Relaxed structures: C2/m CuAl(001) on I4/mcm Ta2Si(101)

4 cells of CuAl(001) on 4 of Ta2Si(101), with [010] along [10-1]; the film is strained by +3.1% and −2.1% in the plane and −0.5% along its normal. The learned potential PET-MAD placed the film on the substrate, for up to three pairs of terminations. DFT then relaxed up to 6 Å on each side of the interface, with the rest of the substrate held and the rest of the film rigid, and the same atoms of each slab alone.

The strained slab of C2/m CuAl(001) alone (60 Al and 60 Cu atoms), relaxed in r2SCAN+rVV10:
120
Lattice="6.2922 4.8667 0 -7.5282 9.7333 0 0 0 28.8" pbc="T T F"
Al 2.086 2.681 6.826
Al 5.233 5.115 6.826
Al -3.251 6.331 6.826
Cu -0.82 6.438 6.847
Al -0.105 8.764 6.826
Cu 2.326 8.872 6.848
Cu -6.157 10.088 6.847
Cu -3.011 12.522 6.847
Al -1.54 4.119 6.992
Al 1.607 6.552 6.991
Al -3.731 10.202 6.991
Al -0.585 12.635 6.991
Cu -0.019 2.153 7.915
Cu 3.127 4.586 7.913
Cu -2.21 8.236 7.914
Cu 0.936 10.67 7.913
Cu 0.574 4.636 8.027
Cu 3.72 7.069 8.027
Cu -4.763 8.286 8.027
Cu -1.617 10.719 8.027
Al -0.749 6.346 9.293
Al 2.398 8.779 9.293
Al -6.086 9.995 9.293
Al -2.939 12.429 9.293
Al 1.746 3.121 9.53
Al 4.892 5.554 9.53
Al -3.591 6.771 9.53
Al -0.445 9.205 9.53
Al -1.065 3.505 9.79
Al 2.08 5.938 9.79
Al -3.257 9.588 9.79
Al -0.11 12.021 9.79
Cu 0.348 1.678 11.046
Cu 3.494 4.111 11.047
Cu -2.393 5.223 10.965
Cu 0.753 7.656 10.965
Cu -1.843 7.762 11.046
Cu 1.303 10.195 11.047
Cu -4.585 11.306 10.965
Cu -1.438 13.739 10.965
Cu -1.05 3.486 12.316
Al 1.43 3.528 12.347
Al -0.381 5.873 12.284
Cu 2.097 5.919 12.316
Al 4.577 5.962 12.347
Al -3.907 7.178 12.347
Al 2.765 8.306 12.284
Al -5.719 9.523 12.284
Cu -3.241 9.569 12.316
Al -0.761 9.612 12.347
Al -2.572 11.956 12.284
Cu -0.095 12.002 12.316
Cu -2.436 5.286 13.582
Cu 0.71 7.719 13.582
Cu -4.627 11.369 13.582
Cu -1.481 13.803 13.582
Cu 0.293 1.739 13.677
Cu 3.439 4.172 13.677
Cu -1.898 7.822 13.677
Cu 1.248 10.256 13.677
Al -1.01 3.45 14.871
Al 2.136 5.884 14.871
Al -3.201 9.534 14.871
Al -0.055 11.967 14.871
Al -0.706 6.291 15.106
Al 2.44 8.725 15.106
Al -6.043 9.941 15.106
Al -2.897 12.375 15.106
Al 1.787 3.049 15.346
Al 4.933 5.482 15.346
Al -3.55 6.699 15.346
Al -0.404 9.132 15.346
Cu 0.485 4.763 16.535
Cu 3.631 7.196 16.535
Cu -4.852 8.413 16.535
Cu -1.706 10.846 16.535
Cu -2.123 4.866 16.633
Cu 1.023 7.3 16.633
Cu -4.314 10.95 16.633
Cu -1.168 13.383 16.633
Al -0.645 2.966 17.867
Cu 1.822 3.023 17.88
Al 2.501 5.4 17.867
Cu 4.968 5.456 17.88
Cu -3.515 6.673 17.88
Al -1.049 6.734 17.934
Al -2.836 9.05 17.867
Cu -0.369 9.106 17.88
Al 2.097 9.168 17.934
Al -6.386 10.384 17.934
Al 0.31 11.483 17.867
Al -3.24 12.818 17.934
Cu 0.436 4.815 19.127
Cu 3.582 7.249 19.127
Cu -4.901 8.465 19.127
Cu -1.755 10.898 19.127
Cu -2.144 4.902 19.166
Cu 1.002 7.335 19.166
Cu -4.335 10.985 19.166
Cu -1.189 13.419 19.166
Al 1.896 2.921 20.425
Al 5.042 5.354 20.425
Al -3.441 6.571 20.425
Al -0.295 9.004 20.425
Al -1.072 3.512 20.768
Al 2.074 5.945 20.768
Al -3.263 9.595 20.768
Al -0.117 12.029 20.768
Al -0.659 6.226 20.915
Al 2.487 8.659 20.915
Al -5.996 9.876 20.915
Al -2.85 12.309 20.915
Cu 0.193 1.875 21.911
Cu 3.339 4.309 21.911
Cu -1.998 7.959 21.911
Cu 1.148 10.392 21.911
Cu 0.759 4.393 21.987
Cu 3.906 6.826 21.987
Cu -4.578 8.043 21.987
Cu -1.432 10.476 21.987
